Relaxed structures from a DFT study of Ag at the Σ5 (001) twist grain boundary in fcc Cu

They can include metastable forms and reference structures, such as a clean host or a free molecule. Learned potentials proposed many of the starting structures, and made any amorphous part.

A bicrystal and its third vector (AgCu74), relaxed in r2SCAN:
75
Lattice="5.6536 0 0.0048 0 5.6536 -0.002 -2.7988 -0.5357 27.5405" pbc="T T T"
Cu 1.974 0.357 0.178
Cu 4.278 1.35 0.186
Cu 0.794 2.521 0.189
Cu 5.454 4.825 0.177
Cu 2.569 2.004 1.921
Cu 4.795 3.121 1.918
Cu 1.452 4.233 1.917
Cu 3.681 5.347 1.915
Cu 0.299 0.846 1.981
Cu 2.003 0.281 3.721
Cu 4.249 1.414 3.72
Cu 0.864 2.552 3.72
Cu 3.125 3.676 3.73
Cu -0.268 4.798 3.721
Cu 0.298 0.847 5.505
Cu 2.559 1.979 5.513
Cu 4.822 3.108 5.516
Cu 1.43 4.242 5.516
Cu 3.693 5.369 5.517
Cu 1.995 0.284 7.304
Cu 4.257 1.411 7.304
Cu 0.865 2.542 7.304
Cu 3.126 3.672 7.307
Cu -0.264 4.805 7.311
Cu 0.302 0.851 9.097
Cu 2.561 1.976 9.099
Cu -0.832 3.103 9.097
Cu 1.435 4.237 9.097
Cu 3.688 5.371 9.097
Cu 1.996 0.286 10.894
Cu 4.252 1.411 10.894
Cu 0.873 2.542 10.893
Cu 3.128 3.666 10.893
Cu -0.266 4.804 10.863
Cu 0.156 0.819 12.705
Cu -0.684 3.132 12.702
Cu 1.405 4.38 12.701
Cu 3.718 5.22 12.708
Ag 2.565 1.975 12.93
Cu -0.257 4.807 14.671
Cu 3.107 0.28 14.914
Cu 0.867 1.447 14.91
Cu -1.38 2.515 14.911
Cu 2.04 3.687 14.908
Cu 1.418 -0.285 16.647
Cu -0.814 0.829 16.649
Cu 0.306 3.136 16.646
Cu 3.726 4.248 16.648
Cu 2.571 1.983 16.681
Cu 3.136 0.282 18.442
Cu 0.871 1.419 18.444
Cu -1.379 2.548 18.444
Cu 2.008 3.682 18.445
Cu -0.253 4.808 18.456
Cu 1.443 -0.279 20.237
Cu -0.82 0.852 20.237
Cu 2.572 1.982 20.23
Cu 0.312 3.113 20.247
Cu -1.949 4.244 20.237
Cu 3.138 0.288 22.02
Cu 0.879 1.41 22.029
Cu -1.392 2.547 22.03
Cu 2.017 3.679 22.03
Cu -0.253 4.817 22.033
Cu 1.469 -0.267 23.835
Cu -0.843 0.845 23.832
Cu 2.582 1.959 23.836
Cu 0.316 3.111 23.771
Cu -1.959 4.269 23.831
Cu 0.806 1.435 25.576
Cu -1.361 2.621 25.567
Cu 1.989 3.614 25.571
Cu -0.187 4.786 25.56
Cu -2.504 0.294 25.79
Cu 0.337 3.13 27.503
